Relaxed crystal structures

Pd3Al (I4/mmm), relaxed in r2SCAN:
{"group": "I4/mmm", "cell": {"a": 4.009, "c": 7.25}, "sites": [["Pd", "2a", 0, 0, 0], ["Pd", "4d", 0, 0.5, 0.25], ["Al", "2b", 0, 0, 0.5]]}

ZrPd3 (I4/mmm), relaxed in r2SCAN:
{"group": "I4/mmm", "cell": {"a": 3.997, "c": 8.066}, "sites": [["Pd", "2a", 0, 0, 0], ["Pd", "4d", 0, 0.5, 0.25], ["Zr", "2b", 0, 0, 0.5]]}
